Relaxed surfaces of Ba3K3Fe8Co4As12 (Cmmm)

Miller indices refer to the conventional cell with roughly a = 16.8 Å, b = 5.6 Å, c = 13.3 Å. A slab's termination, or an adsorbate's site, needn't be the most stable one. Unless it was free, the lattice is the bulk crystal's, which may come from another functional.

A (001) slab (24 As, 6 Ba, 8 Co, 16 Fe and 6 K atoms, net moment 2.1 μB), relaxed in r2SCAN:
60
Lattice="5.7037 0 0 0 16.7357 0 0 0 29.058" pbc="T T F"
K 2.855 2.835 8.31
K 2.86 8.368 8.259
K 2.855 13.901 8.31
As 2.825 0 9.815
As 0.02 8.368 9.843
As 0.008 2.791 9.979
As 2.841 5.585 9.966
As 2.841 11.151 9.966
As 0.008 13.945 9.979
Fe 4.267 1.331 11.236
Fe 4.293 7.02 11.244
Fe 4.293 9.716 11.244
Fe 4.267 15.405 11.236
Fe 1.424 1.345 11.265
Co 1.421 4.19 11.275
Co 4.279 4.194 11.256
Fe 1.421 7.011 11.271
Fe 1.421 9.725 11.271
Co 1.421 12.545 11.275
Co 4.279 12.542 11.256
Fe 1.424 15.391 11.265
As 2.855 2.792 12.569
As 5.702 5.577 12.583
As 5.702 11.159 12.583
As 2.855 13.944 12.569
As 5.694 0 12.674
As 2.861 8.368 12.683
Ba 2.852 0 14.522
Ba 0 2.822 14.533
Ba 2.852 5.545 14.525
Ba 0 8.368 14.536
Ba 2.852 11.19 14.525
Ba 0 13.913 14.533
As 0.009 0 16.375
As 2.842 8.368 16.384
As 2.85 2.791 16.476
As 0.003 5.576 16.489
As 0.003 11.16 16.489
As 2.85 13.945 16.476
Fe 1.442 1.348 17.814
Fe 4.273 1.357 17.787
Co 1.428 4.174 17.802
Co 4.272 4.178 17.783
Fe 1.415 7.037 17.822
Fe 4.276 7.023 17.794
Fe 1.415 9.699 17.822
Fe 4.276 9.713 17.794
Co 1.428 12.562 17.802
Co 4.272 12.558 17.783
Fe 1.442 15.387 17.814
Fe 4.273 15.379 17.787
As 5.693 2.783 19.092
As 2.86 5.577 19.08
As 2.86 11.159 19.08
As 5.693 13.953 19.092
As 2.872 0 19.215
As 5.677 8.368 19.244
K 0.003 5.533 20.748
K 0.003 11.202 20.748
K 0.008 0 20.799

A (001) slab (24 As, 6 Ba, 8 Co, 16 Fe and 6 K atoms), relaxed in r2SCAN with the first 24 atoms held:
60
Lattice="5.7037 0 0 0 16.7357 0 0 0 27.091" pbc="T T F"
Fe 1.428 1.35 11.264
Fe 4.275 1.35 11.264
Co 1.426 4.184 11.269
Co 4.278 4.184 11.269
Fe 1.424 7.018 11.264
Fe 4.28 7.018 11.264
Fe 1.424 9.717 11.264
Fe 4.28 9.717 11.264
Co 1.426 12.552 11.269
Co 4.278 12.552 11.269
Fe 1.428 15.386 11.264
Fe 4.275 15.386 11.264
As 2.852 2.798 12.573
As 0 5.57 12.573
As 0 11.166 12.573
As 2.852 13.938 12.573
As 0 0 12.684
As 2.852 8.368 12.684
Ba 2.852 0 14.529
Ba 0 2.825 14.529
Ba 2.852 5.543 14.529
Ba 0 8.368 14.529
Ba 2.852 11.193 14.529
Ba 0 13.911 14.529
K 0 0 8.222
K 2.852 8.368 8.222
K 2.852 2.823 8.29
K 0 5.545 8.29
K 0 11.191 8.29
K 2.852 13.913 8.29
As 2.852 0 9.816
As 0 8.368 9.816
As 0 2.781 9.932
As 2.852 5.587 9.932
As 2.852 11.149 9.932
As 0 13.955 9.932
As 0 0 16.362
As 2.852 8.368 16.362
As 2.852 2.791 16.465
As 0 5.577 16.465
As 0 11.159 16.465
As 2.852 13.944 16.465
Co 1.426 4.184 17.745
Co 4.278 4.184 17.745
Co 1.426 12.552 17.745
Co 4.278 12.552 17.745
Fe 1.435 1.349 17.786
Fe 4.269 1.349 17.786
Fe 1.417 7.019 17.786
Fe 4.286 7.019 17.786
Fe 1.417 9.717 17.786
Fe 4.286 9.717 17.786
Fe 1.435 15.387 17.786
Fe 4.269 15.387 17.786
As 0 2.815 18.999
As 2.852 5.553 18.999
As 2.852 11.183 18.999
As 0 13.921 18.999
As 2.852 0 19.156
As 0 8.368 19.156
